Relaxed structures from a DFT study of interstitial C near the interface of SiO2 on the polar faces of 4H-SiC

They can include metastable forms and reference structures, such as a clean host or a free molecule. Learned potentials proposed many of the starting structures, and made any amorphous part.

A periodic cell (C183H16O126Si240, charge +2), relaxed in HSE06:
565
Lattice="10.6704 11.089 0 -11.524 11.089 0 -0.8096 0.6209 25.9901" pbc="T T T"
C 4.053 4.64 0.517
C 3.624 15.722 0.505
C 3.162 7.628 0.636
C 2.736 18.712 0.637
C 0.966 5.302 0.734
C -4.946 6.862 0.71
C 6.15 6.865 0.713
C -2.826 9.027 0.719
C 8.268 9.032 0.716
C -3.562 12.133 0.746
C 7.53 12.137 0.743
C -6.596 12.731 0.668
C 4.494 12.725 0.671
C 0.538 16.39 0.734
C 1.884 2.383 0.772
C -1.088 3.052 0.801
C -1.917 6.066 0.817
C 0.179 8.289 0.819
C -5.798 9.819 0.795
C 5.301 9.82 0.794
C -8.782 10.562 0.77
C 2.311 10.561 0.779
C -0.678 11.201 0.786
C 10.421 11.205 0.782
C 1.453 13.471 0.78
C -1.512 14.142 0.809
C -4.494 14.981 0.787
C 6.6 14.979 0.788
C -2.344 17.159 0.816
C -0.247 19.381 0.815
Si 2.747 5.857 1.18
Si -7.902 13.994 1.246
Si 3.192 13.989 1.248
Si 2.32 16.94 1.176
Si -6.225 8.086 1.337
Si 4.871 8.089 1.339
Si -4.066 10.326 1.28
Si 7.029 10.329 1.281
Si -5.792 16.221 1.299
Si 5.303 16.217 1.295
Si 1.465 19.909 1.349
Si 0.603 3.581 1.393
Si -2.365 4.319 1.399
Si -0.23 6.585 1.446
Si -3.247 7.319 1.357
Si 1.89 8.819 1.356
Si -1.118 9.498 1.39
Si -7.067 11.047 1.37
Si 4.027 11.043 1.376
Si -10.067 11.753 1.389
Si 1.027 11.751 1.397
Si -4.928 13.267 1.358
Si 6.163 13.265 1.361
Si 0.176 14.67 1.4
Si -2.79 15.411 1.399
Si -0.657 17.675 1.443
Si -3.675 18.412 1.357
Si -1.547 20.591 1.385
Si -1.894 12.454 1.513
Si 9.201 12.456 1.508
C 2.749 5.846 3.132
C 2.323 16.932 3.129
C -3.222 7.318 3.24
C -6.22 8.073 3.221
C 4.876 8.074 3.225
C 1.905 8.806 3.243
C -4.063 10.313 3.198
C 7.032 10.314 3.2
C -7.063 11.039 3.248
C -4.928 13.243 3.244
C 6.165 13.241 3.247
C -7.905 13.992 3.171
C 3.192 13.989 3.174
C -5.797 16.203 3.202
C 5.299 16.2 3.198
C -3.65 18.41 3.241
C 1.478 19.896 3.238
C 0.618 3.611 3.271
C -2.363 4.357 3.271
C -0.222 6.572 3.299
C -1.098 9.521 3.27
C 4.034 11.036 3.254
C -10.056 11.76 3.268
C 1.041 11.758 3.275
C -1.921 12.478 3.346
C 9.173 12.479 3.342
C 0.192 14.699 3.276
C -2.789 15.449 3.272
C -0.649 17.662 3.297
C -1.526 20.612 3.267
Si 2.34 4.13 3.823
Si 4.447 6.344 3.825
Si -4.504 8.573 3.832
Si 6.59 8.574 3.837
Si -6.214 14.48 3.843
Si 4.882 14.477 3.845
Si 1.914 15.215 3.824
Si 4.021 17.43 3.819
Si 1.071 18.162 3.847
Si 0.209 1.898 3.922
Si -0.654 4.845 3.895
Si -3.661 5.594 3.853
Si 1.497 7.073 3.855
Si -1.516 7.804 3.89
Si -7.49 9.309 3.861
Si 3.606 9.308 3.871
Si 0.619 10.026 3.886
Si -2.37 10.751 3.901
Si 8.724 10.753 3.901
Si -5.352 11.52 3.859
Si 5.743 11.519 3.866
Si -8.34 12.272 3.855
Si 2.757 12.268 3.862
Si -0.216 12.985 3.927
Si -3.225 13.725 3.892
Si 7.869 13.723 3.893
Si -1.08 15.935 3.893
Si -4.088 16.686 3.856
Si -1.944 18.895 3.888
Si 0.191 21.118 3.878
C 2.344 4.13 5.735
C -3.653 5.596 5.747
C 4.456 6.346 5.732
C -4.502 8.567 5.732
C 6.592 8.568 5.74
C -6.208 14.474 5.744
C 4.888 14.47 5.747
C 1.92 15.214 5.736
C -4.08 16.687 5.75
C 4.03 17.432 5.726
C 1.071 18.163 5.746
C 0.201 1.901 5.797
C -0.653 4.851 5.775
C 1.496 7.075 5.752
C -1.509 7.808 5.773
C -7.486 9.307 5.756
C 3.61 9.305 5.766
C 0.625 10.03 5.78
C -2.368 10.756 5.781
C 8.725 10.757 5.783
C -5.349 11.509 5.752
C 5.745 11.507 5.76
C -8.338 12.266 5.758
C 2.76 12.262 5.766
C -0.222 12.987 5.801
C -3.222 13.724 5.773
C 7.871 13.722 5.776
C -1.078 15.94 5.774
C -1.937 18.899 5.773
C 0.196 21.122 5.774
Si 0.643 3.632 6.377
Si -2.367 4.362 6.371
Si 2.766 5.847 6.381
Si -0.212 6.58 6.369
Si -3.227 7.328 6.354
Si -6.206 8.068 6.353
Si 4.887 8.069 6.37
Si -9.186 8.801 6.371
Si 1.912 8.799 6.39
Si -1.082 9.532 6.396
Si -4.076 10.28 6.385
Si 7.017 10.28 6.395
Si -7.055 11.032 6.374
Si 4.04 11.027 6.391
Si -10.04 11.763 6.392
Si 1.059 11.757 6.402
Si -1.941 12.485 6.381
Si 9.154 12.487 6.383
Si -4.933 13.231 6.367
Si 6.161 13.227 6.377
Si -7.909 13.988 6.377
Si 3.19 13.98 6.382
Si 0.217 14.717 6.374
Si -2.793 15.453 6.368
Si -5.792 16.204 6.357
Si 5.307 16.199 6.351
Si 2.341 16.931 6.368
Si -0.64 17.669 6.358
Si -3.657 18.419 6.359
Si -1.512 20.624 6.39
C -5.362 5.111 8.239
C -0.204 6.584 8.248
C -3.225 7.334 8.232
C -5.791 16.206 8.244
C -0.632 17.673 8.242
C -3.654 18.425 8.241
C 0.651 3.632 8.259
C -2.36 4.359 8.254
C 2.765 5.846 8.283
C -6.199 8.065 8.252
C 4.894 8.067 8.269
C -9.183 8.801 8.269
C 1.914 8.799 8.283
C -1.077 9.537 8.282
C -4.072 10.284 8.278
C 7.02 10.283 8.291
C -7.053 11.029 8.274
C 4.041 11.023 8.291
C -10.04 11.767 8.286
C 1.06 11.76 8.295
C -1.939 12.482 8.255
C 9.155 12.484 8.259
C -4.932 13.223 8.251
C 6.16 13.217 8.265
C -7.906 13.983 8.277
C 3.194 13.974 8.286
C 0.225 14.717 8.257
C -2.784 15.451 8.253
C 2.341 16.928 8.273
C -1.508 20.629 8.28
Si -1.049 3.108 8.847
Si -1.924 6.116 8.819
Si -1.477 14.194 8.841
Si 6.574 14.947 8.834
Si -4.524 14.953 8.828
Si -2.355 17.207 8.815
Si 1.06 5.349 8.91
Si -4.918 6.828 8.866
Si -7.896 7.566 8.875
Si 3.196 7.569 8.916
Si 0.207 8.302 8.899
Si -2.79 9.048 8.892
Si -5.775 9.789 8.891
Si 5.315 9.786 8.922
Si -8.758 10.534 8.88
Si 2.34 10.523 8.915
Si -11.756 11.273 8.897
Si -0.656 11.266 8.903
Si -3.641 12.012 8.902
Si 7.454 12.01 8.916
Si 4.464 12.74 8.94
Si -6.63 12.757 8.912
Si -9.606 13.498 8.914
Si 1.492 13.488 8.918
Si -7.483 15.704 8.912
Si 3.621 15.693 8.899
Si 0.632 16.433 8.886
Si -5.354 17.924 8.886
Si -0.226 19.394 8.871
Si -3.223 20.139 8.897
C -1.034 3.093 10.711
C -1.922 6.119 10.67
C -1.462 14.182 10.704
C -4.526 14.945 10.682
C 6.566 14.937 10.691
C -2.35 17.214 10.677
C 1.062 5.342 10.824
C -4.912 6.823 10.765
C -7.889 7.565 10.79
C 3.204 7.57 10.824
C 0.204 8.295 10.792
C -2.791 9.046 10.789
C -5.775 9.788 10.797
C 5.32 9.787 10.83
C -8.756 10.539 10.777
C 2.338 10.525 10.806
C -11.755 11.278 10.795
C -0.659 11.274 10.798
C -3.636 12.017 10.815
C 7.461 12.015 10.833
C -6.627 12.765 10.836
C -9.604 13.504 10.826
C 1.491 13.499 10.828
C -7.474 15.705 10.823
C 3.631 15.69 10.819
C 0.634 16.43 10.809
C -5.345 17.923 10.786
C -0.225 19.388 10.775
C -3.218 20.138 10.796
C 4.462 12.74 10.875
Si -2.353 4.355 11.092
Si -2.78 15.441 11.087
Si -9.185 8.813 11.315
Si -0.675 17.652 11.345
Si -5.307 5.094 11.386
Si -0.247 6.562 11.397
Si -3.195 7.299 11.373
Si -6.165 8.052 11.398
Si 1.907 8.8 11.418
Si -1.072 9.541 11.392
Si -4.061 10.285 11.417
Si 7.027 10.284 11.441
Si -7.049 11.036 11.399
Si -10.045 11.777 11.388
Si 1.054 11.76 11.405
Si -1.927 12.511 11.445
Si -4.903 13.263 11.434
Si 0.183 14.698 11.444
Si -5.742 16.187 11.385
Si 2.359 16.918 11.377
Si -3.635 18.396 11.385
Si -1.509 20.642 11.378
Si -1.502 1.431 11.454
Si 0.612 3.623 11.457
Si 2.774 5.848 11.454
Si 4.91 8.063 11.465
Si 4.03 10.998 11.484
Si 6.186 13.255 11.457
Si -7.911 14.001 11.489
Si 3.181 13.982 11.499
C -2.348 4.335 12.817
C -2.764 15.435 12.812
C -9.189 8.799 13.246
C -5.271 5.091 13.278
C -0.276 6.529 13.301
C -3.183 7.267 13.267
C 1.89 8.795 13.293
C -1.072 9.554 13.264
C -4.069 10.284 13.308
C 7.034 10.279 13.333
C -7.049 11.036 13.308
C -10.031 11.763 13.254
C 1.058 11.764 13.263
C -5.691 16.174 13.266
C 2.376 16.931 13.342
C -0.677 17.625 13.346
C -3.597 18.358 13.283
C -1.491 20.648 13.254
C -1.501 1.45 13.441
C 0.575 3.615 13.42
C 2.796 5.859 13.36
C -6.153 8.047 13.35
C 4.935 8.056 13.408
C 4.03 10.981 13.409
C -1.934 12.538 13.426
C -4.888 13.277 13.373
C 6.2 13.27 13.397
C 0.14 14.705 13.398
C -7.928 14.014 13.462
C 3.158 14.016 13.472
Si 1.048 18.137 13.533
Si -7.452 9.296 13.743
Si -0.892 4.791 13.848
Si -3.44 5.438 13.794
Si -1.491 7.812 13.848
Si -10.479 10.061 13.841
Si -3.873 16.525 13.79
Si -2.733 2.884 13.882
Si -6.525 6.298 13.918
Si 4.566 6.3 13.924
Si 1.431 7.072 13.897
Si -4.406 8.531 13.924
Si 0.629 10.041 13.883
Si -2.358 10.769 13.924
Si 8.734 10.779 13.936
Si -5.327 11.535 13.945
Si -8.351 12.25 13.944
Si -3.154 13.968 13.865
Si -1.319 15.853 13.856
Si -1.921 18.921 13.851
Si 0.238 1.864 14.004
Si 2.255 4.202 14.045
Si 6.677 8.526 13.964
Si 3.566 9.213 14.039
Si 5.751 11.515 13.977
Si 2.739 12.229 13.968
Si -0.197 12.945 13.993
Si -6.161 14.512 13.963
Si 4.927 14.507 13.971
Si 1.804 15.257 14.041
C -2.367 4.411 15.137
C -2.79 15.491 15.133
H 1.266 7.145 15.343
O 4.806 6.159 15.548
O -1.583 7.938 15.479
O -7.577 9.17 15.505
O -10.326 10.134 15.503
O 0.67 10.212 15.526
O -1.94 19.037 15.477
H 1.373 19.219 15.467
O -6.447 6.165 15.565
O -4.139 8.548 15.558
O 7.025 8.55 15.59
O -2.389 10.497 15.551
O 8.775 10.497 15.562
O -5.519 11.515 15.554
O 5.659 11.503 15.591
O -8.538 12.054 15.576
O 2.522 12.121 15.596
O -5.995 14.721 15.591
O 5.062 14.752 15.598
O 1.488 15.616 15.64
O 0.463 1.572 15.665
O 1.991 4.474 15.658
O 3.337 8.937 15.652
O 0.004 12.744 15.652
C -8.487 8.557 16.074
Si -2.648 8.989 16.118
Si -3.014 20.081 16.137
H -2.386 4.453 16.222
Si -9.949 11.572 16.232
Si 1.101 11.624 16.226
H -2.806 15.524 16.218
Si -6.335 16.004 16.524
Si 4.66 16.002 16.538
H -0.718 1.79 17.085
Si 2.398 5.134 17.093
O 2.444 6.746 17.072
Si 3.083 8.238 17.111
Si -5.404 11.769 17.139
H -1.15 12.838 17.113
Si 5.798 11.8 17.161
Si 1.828 15.983 17.184
O 7.029 12.825 17.343
O -4.118 12.709 17.36
O 3.361 15.57 17.401
O -7.647 15.654 17.394
O 1.693 17.58 17.498
O -4.96 5.316 17.685
O -2.457 8.937 17.69
O -6.697 12.547 17.735
O 4.454 12.517 17.732
O -5.254 16.373 17.656
O -2.736 20.004 17.697
O 4.541 8.16 17.789
O -5.301 10.279 17.802
O -9.786 11.279 17.811
O 1.221 11.481 17.825
Si 2.266 19.037 17.839
O 6.062 10.372 17.887
O -1.069 1.584 17.958
O -1.544 12.586 17.955
O 2.085 9.088 18.056
O -6.846 8.058 18.158
O 1.5 4.598 18.323
O 0.956 15.248 18.306
Si -2.963 13.182 18.39
Si 8.172 13.242 18.407
O -2.444 3.781 18.518
O -2.873 14.813 18.452
O -2.237 6.486 18.733
Si 5.582 9.025 18.655
O -2.558 17.531 18.705
O 1.276 19.918 18.714
Si -5.666 9.027 18.759
Si 1.479 10.3 18.943
Si -3.112 19.041 18.941
Si -2.796 7.993 18.952
O -4.722 19.126 19.033
O -4.418 8.063 19.068
Si -7.006 13.317 19.135
Si -9.754 10.362 19.177
Si 4.152 13.22 19.164
Si -5.284 4.996 19.285
O -8.571 13.691 19.266
Si -5.636 16.123 19.255
O 2.593 13.552 19.402
O 5.045 14.519 19.4
O -6.069 14.579 19.389
Si -2.82 16.1 19.446
Si -2.46 5.069 19.505
Si 1.863 3.725 19.654
O 0.064 9.998 19.651
Si 1.412 14.58 19.731
H -6.666 17.033 19.746
O -3.378 12.528 19.806
O 7.762 12.532 19.798
H 4.31 16.926 19.801
O -0.524 21.456 19.852
O 4.864 9.465 20.018
O -3.939 5.214 20.149
O -6.278 9.603 20.115
O -4.278 16.273 20.125
O 0.502 3.03 20.179
O -2.116 8.635 20.249
O 2.529 10.629 20.154
O -8.637 10.746 20.285
O 4.628 12.147 20.253
O -6.578 12.281 20.288
O 0.101 13.871 20.346
O -2.442 19.666 20.254
O -1.679 15.84 20.549
O -1.363 4.844 20.657
Si 4.077 10.697 20.679
Si -1.028 9.69 20.807
Si -7.078 10.837 20.764
O 1.913 15.692 20.83
O 2.425 4.66 20.877
Si -1.544 20.818 20.934
Si -0.537 3.602 21.298
O -1.843 10.991 21.314
Si -2.879 12.236 21.308
Si 8.176 12.274 21.333
Si -0.963 14.614 21.336
O 9.034 10.908 21.484
O -1.555 2.444 21.743
O 1.042 6.701 21.757
O -2.071 13.555 21.795
O 0.611 17.774 21.751
O -0.271 8.999 22.056
O -0.69 20.096 22.101
Si 1.644 5.254 22.177
O 4.51 10.649 22.235
O -4.196 11.99 22.227
O 6.829 12.14 22.229
Si 1.192 16.311 22.16
O -6.64 10.766 22.308
O 0.4 4.225 22.482
O -0.056 15.303 22.506
Si 0.186 7.636 22.763
Si -0.239 18.705 22.771
Si 5.586 11.529 23.087
Si -5.479 11.557 23.13
O -1.127 6.787 23.225
O -1.557 17.86 23.219
O 2.518 5.517 23.512
O 2.111 16.554 23.47
O 4.733 12.614 23.883
O -6.253 12.719 23.901
O 1.142 7.942 24.038
O 0.725 18.978 24.045
O -2.27 4.462 24.128
O -2.698 15.546 24.134
O -7.452 14.799 24.238
O 3.697 14.784 24.247
O -1.358 2.029 24.338
O -6.034 5.997 24.316
O -7.168 8.188 24.284
O 3.93 8.193 24.287
O -4.428 8.25 24.299
O -8.744 10.102 24.344
O -4.952 10.651 24.34
O 6.181 10.657 24.293
O -11.1 11.268 24.35
O -6.462 17.087 24.328
O -4.852 19.337 24.306
O 2.386 10.134 24.358
O -2.405 10.39 24.357
O -0.012 11.222 24.361
O -8.876 12.654 24.376
O 2.152 12.697 24.406
O -1.74 13.128 24.354
O -2.804 21.456 24.376
Si -1.509 5.876 24.495
Si -1.938 16.958 24.498
Si 3.66 5.188 24.618
Si 3.243 16.259 24.601
Si -5.786 7.516 24.832
Si 5.31 7.519 24.836
Si -8.665 8.554 24.778
Si 2.435 8.576 24.775
Si -7.449 13.311 24.78
Si 3.615 13.296 24.786
Si -3.789 9.673 24.858
Si 7.315 9.673 24.852
Si -9.601 11.321 24.918
Si 1.485 11.325 24.928
Si -1.47 11.628 24.915
Si 9.628 11.632 24.911
Si -2.312 3.123 25.069
Si -2.716 14.208 25.077
O -0.1 5.67 25.313
O -0.529 16.75 25.315
O -2.546 6.765 25.376
O -4.052 13.215 25.364
O 7.005 13.24 25.359
O -2.968 17.855 25.375
H 0.995 3.013 25.668
H -0.648 8.866 25.714
H -6.639 10.449 25.693
H 4.46 10.455 25.692
H 0.561 14.1 25.677
H -5.272 15.591 25.683
H 5.821 15.583 25.684
H -1.079 19.957 25.711
